Relaxed structures from a DFT study of these cases:
- solid Co(C8H8)(C5H5) (C8H8 has SMILES C1=CC=CC=CC=C1); molecular crystal, 4 formula units per primitive cell
- gaseous Co(C8H8)(C5H5) (C8H8 has SMILES C1=CC=CC=CC=C1); 4 formula units per primitive cell

They can include metastable forms, forms that only their symmetry keeps from distorting, and reference structures, such as a clean host or a free molecule. Many lattices were held, and may come from another functional.

The crystal (Co(C8H8)(C5H5)), relaxed in rev-vdW-DF2 with the lattice free:
{"group": "P2_1/c", "cell": {"a": 12.063, "b": 7.334, "c": 11.036, "beta": 101.73}, "sites": [["C", "4e", 0.0485, 0.2337, 0.1233], ["C", "4e", 0.0581, 0.228, 0.7531], ["C", "4e", 0.1262, 0.0926, 0.1133], ["C", "4e", 0.1382, 0.1485, 0.3235], ["C", "4e", 0.1827, 0.0416, 0.2368], ["C", "4e", 0.2024, 0.5807, 0.1693], ["C", "4e", 0.2438, 0.5524, 0.2994], ["C", "4e", 0.2813, 0.629, 0.087], ["C", "4e", 0.3423, 0.1845, 0.6188], ["C", "4e", 0.3507, 0.002, 0.5625], ["C", "4e", 0.3664, 0.5677, 0.3557], ["C", "4e", 0.3826, 0.2153, 0.7489], ["C", "4e", 0.4344, 0.0659, 0.8319], ["Co", "4e", 0.2135, 0.1856, 0.7097], ["H", "4e", 0.0061, 0.6946, 0.9525], ["H", "4e", 0.0115, 0.1219, 0.7905], ["H", "4e", 0.1142, 0.6265, 0.1411], ["H", "4e", 0.1429, 0.0357, 0.0277], ["H", "4e", 0.1627, 0.1403, 0.4238], ["H", "4e", 0.1837, 0.5805, 0.36], ["H", "4e", 0.2483, 0.562, 0.7596], ["H", "4e", 0.283, 0.7313, 0.5518], ["H", "4e", 0.3414, 0.1979, 0.0567], ["H", "4e", 0.399, 0.687, 0.4118], ["H", "4e", 0.4102, 0.1459, 0.2774], ["H", "4e", 0.4131, 0.5211, 0.0042], ["H", "4e", 0.474, 0.566, 0.6313]]}

A free molecule (13 C, 1 Co and 13 H atoms), relaxed in rev-vdW-DF2:
27
pbc="F F F"
H -2.532 0.394 2.432
H 0.563 -2.138 2.773
H -0.941 2.346 2.467
H 2.154 -0.184 2.809
H -2.336 -0.929 0.157
H -0.459 -2.463 0.368
H 0.431 2.465 0.212
H 2.309 0.928 0.424
H -0.433 -2.296 -2.122
H 2.095 -1.326 -1.999
H -2.14 -0.212 -2.357
H 1.912 1.383 -2.025
H -0.693 2.066 -2.318
C -1.705 0.495 1.72
C 0.596 -1.387 1.976
C -0.86 1.53 1.738
C 1.44 -0.351 1.995
C -1.46 -0.571 0.714
C -0.353 -1.476 0.836
C 0.249 1.525 0.75
C 1.356 0.619 0.873
C -0.146 -1.247 -2.162
C 1.183 -0.743 -2.089
C -1.057 -0.139 -2.293
C 1.081 0.685 -2.11
C -0.302 1.053 -2.27
Co 0.046 -0.029 -0.498

A free molecule (13 C, 1 Co and 13 H atoms), relaxed in rev-vdW-DF2:
27
pbc="F F F"
H -2.51 0.456 2.464
H 0.516 -2.166 2.741
H -0.861 2.362 2.502
H 2.164 -0.261 2.778
H -2.38 -0.839 0.174
H -0.545 -2.431 0.337
H 0.484 2.471 0.24
H 2.32 0.881 0.402
H 0.679 -2.331 -2.063
H 2.444 -0.291 -2.023
H -1.809 -1.277 -2.216
H 1.046 2.023 -2.151
H -1.592 1.424 -2.364
C -1.687 0.541 1.746
C 0.562 -1.408 1.95
C -0.812 1.552 1.766
C 1.436 -0.398 1.97
C -1.486 -0.517 0.723
C -0.404 -1.456 0.821
C 0.283 1.528 0.763
C 1.366 0.59 0.862
C 0.441 -1.272 -2.136
C 1.364 -0.206 -2.115
C -0.882 -0.707 -2.211
C 0.616 1.024 -2.177
C -0.774 0.715 -2.281
Co 0.021 -0.008 -0.501
